Relaxed structures from a DFT study of As on Si's site at the 30° Shockley partial in Si (Fd-3m)

They can include metastable forms and reference structures, such as a clean host or a free molecule. Learned potentials proposed many of the starting structures, and made any amorphous part.

The defect in the dipole's cell (AsSi575, charge -1), relaxed in r2SCAN:
576
Lattice="20.5541 -18.8822 0.9265 19.5229 18.8822 -0.7957 0 0 15.3992" pbc="T T T"
Si 11.992 9.037 -0.323
Si 27.568 9.817 -0.265
Si 16.5 5.89 -0.153
Si 25.383 6.669 -0.168
Si 25.362 9.017 -0.181
Si 14.23 9.826 -0.213
Si 14.252 12.197 -0.201
Si 16.551 3.534 -0.084
Si 23.225 3.528 -0.062
Si 23.173 5.881 -0.12
Si 18.726 6.668 -0.123
Si 18.707 9.025 -0.142
Si 20.931 9.806 -0.135
Si 20.94 12.163 -0.11
Si 23.16 12.947 -0.134
Si 16.499 12.959 -0.125
Si 16.556 15.317 -0.059
Si 23.196 15.304 -0.071
Si 21.018 2.74 -0.041
Si 18.802 16.108 -0.027
Si 12.382 -0.412 0.14
Si 18.917 -0.398 0.083
Si 14.553 0.389 0.068
Si 21.123 0.386 0.064
Si 12.423 -2.781 0.265
Si 25.743 -2.747 0.263
Si 28.087 -6.655 0.404
Si 10.288 -6.039 0.434
Si 10.285 -3.73 0.434
Si 30.326 -3.434 0.45
Si 30.322 -5.826 0.502
Si 8.048 -6.732 0.553
Si 5.88 -2.774 0.667
Si 32.596 -2.691 0.809
Si 5.96 -0.393 0.842
Si 3.799 0.409 0.93
Si 39.561 -0.407 1.055
Si 37.371 0.394 1.099
Si 32.841 -0.344 1.218
Si 4.067 2.765 1.157
Si 6.335 3.531 1.239
Si 6.378 5.896 1.316
Si 33.116 3.593 1.418
Si 33.131 5.934 1.474
Si 8.627 6.651 1.516
Si 28.683 6.746 1.644
Si 28.679 9.075 1.648
Si 10.876 9.847 1.576
Si 9.189 -0.626 1.714
Si 10.951 2.695 1.679
Si 30.899 2.885 1.654
Si 13.136 5.883 1.678
Si 15.355 9.037 1.727
Si 13.175 3.519 1.761
Si 26.539 3.548 1.811
Si 19.842 5.882 1.813
Si 26.496 5.901 1.754
Si 15.367 6.674 1.754
Si 22.06 6.664 1.806
Si 22.037 9.017 1.789
Si 17.59 9.811 1.779
Si 24.254 9.798 1.754
Si 24.254 12.147 1.775
Si 17.607 12.17 1.803
Si 19.838 12.953 1.823
Si 17.679 2.746 1.865
Si 24.341 2.748 1.87
Si 19.897 3.527 1.874
Si 19.89 15.31 1.89
Si 22.117 16.106 1.877
Si 15.599 -0.4 2.042
Si 22.246 -0.401 2
Si 28.829 -0.374 1.965
Si 11.248 0.368 2.036
Si 17.803 0.392 2.006
Si 24.438 0.394 1.983
Si 17.966 -16.12 2.086
Si 20.191 -15.322 2.071
Si 20.239 -12.965 2.146
Si 20.174 -3.538 2.116
Si 15.725 -2.754 2.128
Si 22.389 -2.754 2.125
Si 15.818 -12.164 2.2
Si 22.468 -12.179 2.164
Si 15.819 -9.815 2.228
Si 22.485 -9.82 2.195
Si 18.034 -9.03 2.191
Si 24.717 -9.039 2.243
Si 18.012 -6.677 2.18
Si 24.707 -6.677 2.223
Si 13.57 -5.907 2.242
Si 20.228 -5.893 2.171
Si 13.527 -3.554 2.192
Si 26.898 -3.524 2.225
Si 30.902 0.617 2.237
Si 26.937 -5.887 2.302
Si 9.171 -2.886 2.326
Si 29.122 -2.701 2.307
Si 29.201 -9.848 2.401
Si 11.386 -9.066 2.35
Si 11.375 -6.728 2.371
Si 31.45 -6.651 2.459
Si 6.943 -5.959 2.499
Si 6.962 -3.62 2.543
Si 33.7 -5.893 2.647
Si 33.743 -3.528 2.712
Si 7.26 0.364 2.695
Si 36.016 -2.771 2.803
Si 2.735 -0.408 2.847
Si 0.551 0.398 2.892
Si 36.305 -0.418 3.018
Si 34.137 0.374 3.08
Si 7.479 2.706 3.148
Si 34.2 2.754 3.295
Si 32.028 6.71 3.421
Si 9.748 3.434 3.535
Si 9.753 5.827 3.476
Si 11.992 9.034 3.529
Si 29.8 3.714 3.558
Si 29.787 6.023 3.558
Si 11.988 6.653 3.576
Si 14.232 9.817 3.641
Si 27.576 9.822 3.599
Si 14.318 2.738 3.729
Si 27.658 2.77 3.73
Si 16.493 5.889 3.699
Si 23.178 5.884 3.733
Si 18.721 6.668 3.73
Si 25.389 6.675 3.687
Si 18.705 9.026 3.71
Si 25.365 9.025 3.672
Si 20.93 9.808 3.717
Si 14.255 12.184 3.658
Si 20.944 12.166 3.74
Si 16.498 12.955 3.73
Si 23.168 12.95 3.716
Si 21.023 2.743 3.811
Si 16.543 3.53 3.769
Si 23.231 3.531 3.792
Si 16.553 15.314 3.802
Si 23.216 15.308 3.777
Si 18.794 16.106 3.829
Si 18.946 -0.396 3.929
Si 25.53 -0.395 3.932
Si 21.145 0.389 3.918
Si 27.708 0.402 3.869
Si 21.282 -16.116 3.987
Si 16.883 -15.32 4.035
Si 23.522 -15.321 4.016
Si 19.053 -2.75 4.031
Si 12.229 -0.428 4.046
Si 14.441 0.387 3.95
Si 16.916 -12.963 4.106
Si 23.577 -12.962 4.092
Si 19.135 -12.175 4.08
Si 19.144 -9.818 4.112
Si 21.367 -9.034 4.117
Si 21.349 -6.677 4.104
Si 16.9 -5.894 4.106
Si 23.574 -5.897 4.133
Si 16.847 -3.541 4.054
Si 23.524 -3.54 4.071
Si 12.416 -2.775 4.123
Si 25.744 -2.744 4.114
Si 25.819 -12.186 4.159
Si 12.508 -9.84 4.243
Si 25.844 -9.818 4.182
Si 14.712 -9.033 4.163
Si 14.691 -6.683 4.155
Si 28.084 -9.036 4.298
Si 28.093 -6.656 4.252
Si 10.244 -5.915 4.293
Si 30.331 -5.834 4.347
Si 10.226 -3.555 4.299
Si 30.346 -3.446 4.289
Si 8.042 -6.718 4.413
Si 5.921 -2.795 4.513
Si 32.636 -2.73 4.638
Si 6.136 -0.432 4.634
Si 3.929 0.39 4.741
Si 30.947 0.613 4.7
Si 39.526 -0.409 4.932
Si 33.009 -0.399 4.972
Si 37.344 0.393 4.987
Si 4.085 2.755 4.998
Si 6.347 3.52 5.074
Si 33.138 3.605 5.244
Si 6.385 5.889 5.158
Si 33.139 5.942 5.32
Si 30.938 2.858 5.384
Si 8.631 6.649 5.362
Si 10.875 9.847 5.427
Si 10.923 2.681 5.545
Si 13.126 5.873 5.533
Si 28.699 6.719 5.522
Si 28.687 9.055 5.511
Si 13.158 3.504 5.617
Si 26.503 5.894 5.605
Si 15.36 6.667 5.609
Si 15.352 9.032 5.582
Si 22.036 9.017 5.64
Si 17.588 9.809 5.631
Si 24.252 9.797 5.607
Si 24.249 12.145 5.631
Si 29.008 -0.348 5.716
Si 17.683 2.747 5.713
Si 24.35 2.744 5.722
Si 19.899 3.529 5.723
Si 26.551 3.541 5.658
Si 19.843 5.883 5.663
Si 22.061 6.664 5.656
Si 17.607 12.169 5.656
Si 19.839 12.954 5.673
Si 19.893 15.312 5.739
Si 22.123 16.108 5.721
Si 17.824 0.394 5.834
Si 17.962 -16.119 5.943
Si 20.187 -15.319 5.926
Si 15.63 -0.401 5.851
Si 22.253 -0.4 5.865
Si 24.452 0.39 5.855
Si 20.237 -12.961 5.998
Si 15.825 -12.159 6.045
Si 22.466 -12.173 6.017
Si 22.487 -9.813 6.046
Si 18.037 -9.028 6.042
Si 18.013 -6.675 6.033
Si 20.229 -5.891 6.023
Si 13.533 -3.558 6.041
Si 20.175 -3.536 5.968
Si 15.73 -2.755 5.971
Si 22.39 -2.754 5.976
Si 11.092 0.348 5.987
Si 15.822 -9.811 6.078
Si 24.721 -9.031 6.094
Si 24.717 -6.667 6.072
Si 13.575 -5.911 6.085
Si 26.951 -5.873 6.147
Si 26.923 -3.505 6.068
Si 29.161 -2.683 6.14
Si 29.202 -9.85 6.249
Si 11.387 -9.071 6.173
Si 11.378 -6.735 6.172
Si 31.446 -6.652 6.314
Si 9.145 -2.876 6.306
Si 6.936 -5.961 6.363
Si 6.944 -3.624 6.428
Si 33.696 -5.9 6.502
Si 33.739 -3.538 6.575
Si 7.097 0.394 6.648
Si 36.003 -2.767 6.658
Si 2.78 -0.404 6.653
Si 0.586 0.396 6.716
Si 36.211 -0.405 6.886
Si 34.028 0.415 6.937
Si 9.145 -0.623 6.96
Si 7.45 2.725 7.019
Si 34.173 2.774 7.147
Si 9.746 5.834 7.33
Si 32.028 6.712 7.267
Si 9.733 3.444 7.392
Si 29.876 3.532 7.401
Si 29.833 5.89 7.396
Si 11.983 6.656 7.428
Si 11.991 9.037 7.381
Si 27.574 9.808 7.449
Si 16.498 5.892 7.549
Si 25.388 6.665 7.535
Si 25.364 9.014 7.521
Si 14.23 9.822 7.496
Si 14.251 12.192 7.516
Si 14.33 2.738 7.576
Si 27.682 2.756 7.569
Si 16.549 3.535 7.618
Si 23.232 3.526 7.639
Si 23.176 5.879 7.582
Si 18.724 6.67 7.58
Si 18.705 9.026 7.561
Si 20.929 9.808 7.568
Si 20.938 12.164 7.592
Si 23.158 12.949 7.569
Si 16.496 12.961 7.58
Si 23.194 15.305 7.631
Si 25.662 -0.389 7.748
Si 27.887 0.409 7.675
Si 21.022 2.74 7.66
Si 16.551 15.321 7.654
Si 18.796 16.11 7.677
Si 21.288 -16.117 7.833
Si 12.379 -0.413 7.841
Si 18.921 -0.397 7.787
Si 14.55 0.389 7.77
Si 21.129 0.385 7.772
Si 16.868 -15.321 7.887
Si 23.528 -15.324 7.857
Si 23.58 -12.964 7.936
Si 19.131 -12.175 7.932
Si 16.841 -3.539 7.906
Si 23.536 -3.532 7.915
Si 19.048 -2.751 7.882
Si 16.911 -12.964 7.957
Si 25.823 -12.192 8.003
Si 19.146 -9.818 7.962
Si 25.845 -9.822 8.029
Si 14.706 -9.038 8.014
Si 21.369 -9.032 7.968
Si 14.682 -6.688 8.008
Si 21.356 -6.674 7.953
Si 16.892 -5.893 7.957
Si 23.582 -5.89 7.981
Si 12.422 -2.781 7.966
Si 25.762 -2.74 7.956
Si 12.492 -9.825 8.093
Si 28.083 -9.036 8.146
Si 28.091 -6.655 8.102
Si 10.289 -6.041 8.136
Si 10.284 -3.731 8.136
Si 30.338 -3.435 8.142
Si 30.325 -5.826 8.2
Si 8.051 -6.739 8.261
Si 5.878 -2.772 8.37
Si 32.617 -2.717 8.487
Si 5.957 -0.391 8.544
Si 3.794 0.41 8.633
Si 32.866 -0.374 8.8
Si 39.543 -0.405 8.762
Si 37.346 0.391 8.817
Si 4.065 2.765 8.858
Si 6.333 3.532 8.94
Si 6.377 5.897 9.016
Si 33.107 3.598 9.109
Si 33.131 5.933 9.167
Si 8.626 6.653 9.216
Si 30.939 2.766 9.341
Si 28.719 6.678 9.338
Si 28.696 9.025 9.346
Si 10.873 9.852 9.278
Si 9.188 -0.626 9.416
Si 10.95 2.695 9.38
Si 13.135 5.884 9.379
Si 26.511 5.885 9.448
Si 15.354 9.037 9.434
Si 13.173 3.519 9.462
Si 26.559 3.532 9.496
Si 19.843 5.881 9.513
Si 15.365 6.674 9.458
Si 22.061 6.663 9.505
Si 22.038 9.016 9.488
Si 17.588 9.813 9.481
Si 24.255 9.796 9.453
Si 24.254 12.146 9.475
Si 17.604 12.173 9.506
Si 19.835 12.955 9.525
Si 17.68 2.744 9.565
Si 24.359 2.739 9.562
Si 19.898 3.526 9.572
Si 19.885 15.312 9.593
Si 22.113 16.107 9.579
Si 15.597 -0.401 9.742
Si 22.29 -0.4 9.689
Si 28.962 -0.347 9.665
Si 11.247 0.368 9.737
Si 17.802 0.391 9.706
Si 24.503 0.386 9.66
Si 17.957 -16.121 9.789
Si 20.184 -15.324 9.773
Si 20.236 -12.966 9.847
Si 20.18 -3.536 9.814
Si 15.724 -2.756 9.829
Si 22.398 -2.753 9.82
Si 15.818 -12.166 9.899
Si 22.466 -12.18 9.864
Si 15.82 -9.817 9.927
Si 22.485 -9.819 9.895
Si 18.035 -9.03 9.89
Si 24.718 -9.037 9.942
Si 18.015 -6.676 9.879
Si 24.711 -6.674 9.921
Si 13.569 -5.912 9.943
Si 20.232 -5.891 9.869
Si 13.527 -3.558 9.892
Si 26.913 -3.517 9.916
Si 11.388 -9.076 10.05
Si 26.942 -5.882 9.998
Si 9.171 -2.886 10.027
Si 29.134 -2.687 9.997
Si 31.086 0.534 9.971
Si 29.2 -9.846 10.101
Si 11.375 -6.736 10.071
Si 31.444 -6.645 10.164
Si 6.943 -5.958 10.2
Si 6.962 -3.619 10.244
Si 33.69 -5.876 10.357
Si 33.724 -3.504 10.426
Si 7.26 0.366 10.394
Si 36 -2.754 10.51
Si 2.724 -0.406 10.55
Si 0.536 0.398 10.597
Si 36.237 -0.396 10.738
Si 34.032 0.395 10.735
Si 7.479 2.707 10.848
Si 34.168 2.758 10.99
Si 32.026 6.691 11.121
Si 9.748 3.436 11.235
Si 29.824 3.596 11.243
Si 9.753 5.829 11.175
Si 11.991 9.038 11.23
Si 29.808 5.933 11.269
Si 11.987 6.656 11.276
Si 14.228 9.827 11.345
Si 27.582 9.807 11.284
Si 14.318 2.737 11.428
Si 27.653 2.761 11.43
Si 16.494 5.887 11.399
Si 23.183 5.879 11.427
Si 18.721 6.667 11.428
Si 25.396 6.667 11.378
Si 18.705 9.025 11.408
Si 25.369 9.018 11.367
Si 20.93 9.808 11.415
Si 14.246 12.199 11.364
Si 20.944 12.165 11.438
Si 16.492 12.963 11.431
Si 23.168 12.95 11.414
Si 27.774 0.408 11.54
Si 21.029 2.74 11.505
Si 16.544 3.528 11.468
Si 23.239 3.525 11.482
Si 16.543 15.322 11.502
Si 23.216 15.309 11.475
Si 18.786 16.109 11.53
Si 18.956 -0.398 11.621
Si 25.584 -0.396 11.628
Si 14.44 0.386 11.649
Si 21.161 0.387 11.602
Si 21.275 -16.116 11.689
Si 16.862 -15.329 11.739
Si 23.517 -15.321 11.716
Si 19.055 -2.752 11.728
Si 12.228 -0.43 11.746
Si 16.907 -12.971 11.808
Si 23.575 -12.962 11.792
Si 19.128 -12.179 11.781
Si 19.141 -9.821 11.812
Si 21.365 -9.035 11.816
Si 21.35 -6.678 11.803
Si 16.899 -5.898 11.804
Si 23.576 -5.896 11.831
Si 16.847 -3.544 11.753
Si 23.528 -3.539 11.767
Si 12.416 -2.777 11.822
Si 25.751 -2.746 11.806
Si 25.816 -12.186 11.858
Si 12.504 -9.855 11.944
Si 25.842 -9.819 11.881
Si 14.708 -9.042 11.863
Si 14.69 -6.691 11.855
Si 28.08 -9.036 11.998
Si 28.086 -6.656 11.952
Si 10.245 -5.92 11.991
Si 10.226 -3.558 11.998
Si 30.318 -3.441 11.987
Si 8.046 -6.729 12.105
Si 30.318 -5.829 12.052
Si 5.92 -2.793 12.211
Si 32.57 -2.674 12.328
Si 6.136 -0.43 12.332
Si 3.929 0.391 12.437
Si 39.502 -0.406 12.636
Si 32.776 -0.308 12.603
Si 37.313 0.395 12.692
Si 4.085 2.756 12.697
Si 6.347 3.521 12.773
Si 6.386 5.89 12.857
Si 33.114 3.577 12.963
Si 33.123 5.922 13.026
Si 8.631 6.651 13.061
Si 10.874 9.853 13.127
Si 10.924 2.682 13.244
Si 30.896 2.858 13.18
Si 13.127 5.873 13.231
Si 28.699 6.71 13.202
Si 28.687 9.048 13.198
Si 13.159 3.504 13.315
Si 26.501 5.893 13.303
Si 15.36 6.667 13.307
Si 22.063 6.662 13.35
Si 15.353 9.031 13.278
Si 22.038 9.015 13.335
Si 17.588 9.809 13.329
Si 24.254 9.794 13.301
Si 24.25 12.143 13.327
Si 17.685 2.745 13.41
Si 24.344 2.743 13.42
Si 19.902 3.527 13.418
Si 26.542 3.54 13.356
Si 19.845 5.881 13.359
Si 17.608 12.169 13.35
Si 19.84 12.954 13.37
Si 19.894 15.312 13.434
Si 22.124 16.108 13.418
Si 15.633 -0.402 13.546
Si 28.863 -0.351 13.504
Si 17.829 0.392 13.525
Si 24.452 0.388 13.533
Si 17.95 -16.119 13.645
Si 20.178 -15.32 13.627
Si 22.253 -0.403 13.554
Si 20.233 -12.964 13.698
Si 15.812 -12.173 13.749
Si 22.462 -12.175 13.716
Si 22.484 -9.816 13.745
Si 18.031 -9.034 13.742
Si 18.01 -6.68 13.732
Si 20.227 -5.895 13.721
Si 13.534 -3.56 13.74
Si 20.174 -3.539 13.666
Si 15.73 -2.756 13.669
Si 22.39 -2.756 13.673
Si 11.093 0.349 13.685
Si 15.815 -9.821 13.779
Si 24.717 -9.034 13.794
Si 24.71 -6.671 13.773
Si 13.575 -5.913 13.783
Si 26.906 -3.511 13.771
Si 29.201 -9.847 13.949
Si 11.387 -9.076 13.872
Si 11.378 -6.739 13.87
Si 26.943 -5.878 13.85
Si 29.136 -2.686 13.851
As 30.98 0.604 13.875
Si 31.443 -6.644 14.012
Si 9.145 -2.876 14.003
Si 6.937 -5.962 14.053
Si 6.945 -3.624 14.122
Si 33.683 -5.86 14.199
Si 33.71 -3.48 14.264
Si 2.782 -0.405 14.348
Si 7.098 0.394 14.345
Si 35.992 -2.756 14.359
Si 0.589 0.397 14.406
Si 36.182 -0.397 14.599
Si 33.968 0.384 14.64
Si 9.147 -0.623 14.658
Si 7.451 2.725 14.717
Si 34.163 2.747 14.859
Si 9.747 5.834 15.029
Si 32.021 6.713 14.974
Si 9.734 3.445 15.09
Si 29.815 3.626 15.129
Si 29.801 5.963 15.122
Si 11.985 6.655 15.126
Si 14.332 2.737 15.274
Si 27.647 2.768 15.285
Si 27.742 0.411 15.412
Si 21.289 -16.117 15.53
Si 25.559 -0.397 15.479
Si 16.856 -15.327 15.592
Si 23.529 -15.324 15.556
Si 23.58 -12.964 15.635
Si 19.127 -12.179 15.632
Si 16.84 -3.539 15.604
Si 23.523 -3.54 15.619
Si 19.048 -2.752 15.58
Si 16.905 -12.97 15.659
Si 25.823 -12.192 15.703
Si 19.141 -9.822 15.662
Si 25.844 -9.822 15.729
Si 14.705 -9.036 15.713
Si 21.365 -9.036 15.667
Si 14.681 -6.686 15.707
Si 21.349 -6.679 15.653
Si 16.892 -5.894 15.656
Si 23.574 -5.897 15.682
Si 12.492 -9.824 15.795
Si 28.082 -9.037 15.847
